Relaxed structures: In0.1875Ga0.8125Sb/Al0.5625Ga0.4375As0.375Sb0.625 on GaSb(001)

Each layer is strained to the substrate's lattice, and an alloy is one quasirandom cell.

Bulk Al0.5625Ga0.4375As0.375Sb0.625, strained in its (001) plane (9 Al, 6 As, 7 Ga and 10 Sb atoms), relaxed in r2SCAN+rVV10:
32
Lattice="8.6394 0 0 0 8.6394 0 0 0 11.6301" pbc="T T T"
Al 0.016 4.324 0.497
Al 0.113 8.638 0.606
Ga 4.314 4.324 0.663
Al 4.182 8.637 0.782
Sb 6.506 0.002 2.114
Sb 2.134 4.325 2.126
Sb 6.513 4.319 2.109
As 2.108 8.63 2.125
Al 2.141 2.036 3.549
Ga 2.136 6.581 3.565
Al 6.488 2.16 3.664
Al 6.486 6.48 3.657
Sb 0.036 2.129 5.148
Sb 0.034 6.51 5.147
Sb 4.276 2.133 5.155
Sb 4.272 6.506 5.151
Ga 0.113 4.32 6.601
Al 0.012 0.002 6.725
Ga 4.308 0 6.739
Ga 4.196 4.32 6.663
Sb 6.512 4.323 8.048
As 2.133 0.001 8.057
As 6.514 0 8.053
As 2.115 4.321 8.058
Ga 2.074 2.157 9.383
Ga 2.075 6.486 9.382
Al 6.597 2.043 9.468
Al 6.598 6.6 9.466
As 0.042 2.126 10.849
Sb 4.293 2.132 10.843
As 0.041 6.516 10.846
Sb 4.296 6.51 10.839

A superlattice of the two layers (15 Al, 7 As, 29 Ga, 4 In and 41 Sb atoms), relaxed in r2SCAN:
96
Lattice="8.6394 0 0 0 8.6394 0 0 0 36.2402" pbc="T T T"
Ga 4.281 4.321 0.79
Ga 4.309 8.638 0.824
In 8.633 0.003 0.929
Ga 0.022 4.323 0.886
Sb 6.432 4.323 2.346
Sb 2.194 4.32 2.401
Sb 2.283 0.001 2.482
Sb 6.341 8.637 2.474
Ga 6.402 2.191 3.93
Ga 6.403 6.449 3.936
Ga 2.224 2.18 3.957
Ga 2.225 6.461 3.957
Sb 8.627 2.164 5.344
Sb 8.629 6.477 5.347
Sb 4.32 2.177 5.571
Sb 4.319 6.463 5.572
Ga 4.319 0.001 7.101
In 8.631 0.001 7.076
Ga 4.316 4.32 7.102
In 8.633 4.32 7.081
Sb 2.239 0.001 8.725
Sb 6.391 0.001 8.727
Sb 2.253 4.32 8.703
Sb 6.377 4.32 8.705
Ga 2.21 2.177 10.235
Ga 6.423 2.175 10.232
Ga 2.21 6.464 10.235
Ga 6.423 6.466 10.232
Sb 8.634 2.246 11.671
Sb 8.633 6.395 11.672
Sb 4.32 2.163 11.829
Sb 4.321 6.478 11.83
In 0.001 0.001 13.296
Ga 4.319 0.001 13.348
Ga 8.629 4.32 13.292
Ga 4.329 4.32 13.355
Sb 2.145 4.32 14.834
Sb 2.237 0.001 14.929
Sb 6.405 0.003 14.931
Sb 6.494 4.32 14.881
Ga 2.175 2.188 16.393
Ga 6.47 2.163 16.433
Ga 2.175 6.452 16.392
Ga 6.47 6.48 16.426
Sb 0.024 2.143 17.926
Sb 4.301 2.171 17.948
Sb 0.02 6.499 17.92
Sb 4.305 6.469 17.942
Al 0.012 4.324 19.429
Ga 4.316 4.323 19.449
Al 0.105 8.637 19.505
Al 4.216 8.636 19.491
Sb 6.471 0.001 20.94
As 2.171 8.63 20.915
Sb 2.175 4.325 20.969
Sb 6.474 4.318 20.958
Al 2.176 2.025 22.361
Ga 2.176 6.594 22.38
Al 6.469 2.154 22.49
Al 6.47 6.484 22.482
Sb 0.045 2.124 23.929
Sb 0.045 6.514 23.929
Sb 4.28 2.13 23.991
Sb 4.28 6.507 23.989
Ga 0.121 4.319 25.384
Al 0.017 0.001 25.511
Ga 4.196 4.319 25.484
Ga 4.312 8.638 25.556
As 2.129 0 26.845
Sb 6.523 4.321 26.846
As 6.528 8.638 26.845
As 2.111 4.319 26.858
Ga 2.071 2.147 28.171
Ga 2.071 6.493 28.171
Al 6.604 2.036 28.255
Al 6.605 6.604 28.254
As 0.044 2.12 29.632
Sb 4.293 2.117 29.618
As 0.044 6.52 29.629
Sb 4.296 6.523 29.615
Al 0.016 4.323 30.889
Ga 4.312 4.322 31.035
Al 0.118 8.637 31.018
Al 4.174 8.637 31.209
Sb 6.516 0.002 32.513
Sb 2.139 4.32 32.493
Sb 6.506 4.318 32.472
As 2.095 8.63 32.562
Al 2.135 2.069 33.952
Al 6.49 2.173 34.031
Ga 2.132 6.545 33.963
Al 6.488 6.466 34.023
Sb 4.291 2.142 35.518
Sb 0.017 2.232 35.532
Sb 0.015 6.414 35.53
Sb 4.287 6.496 35.514
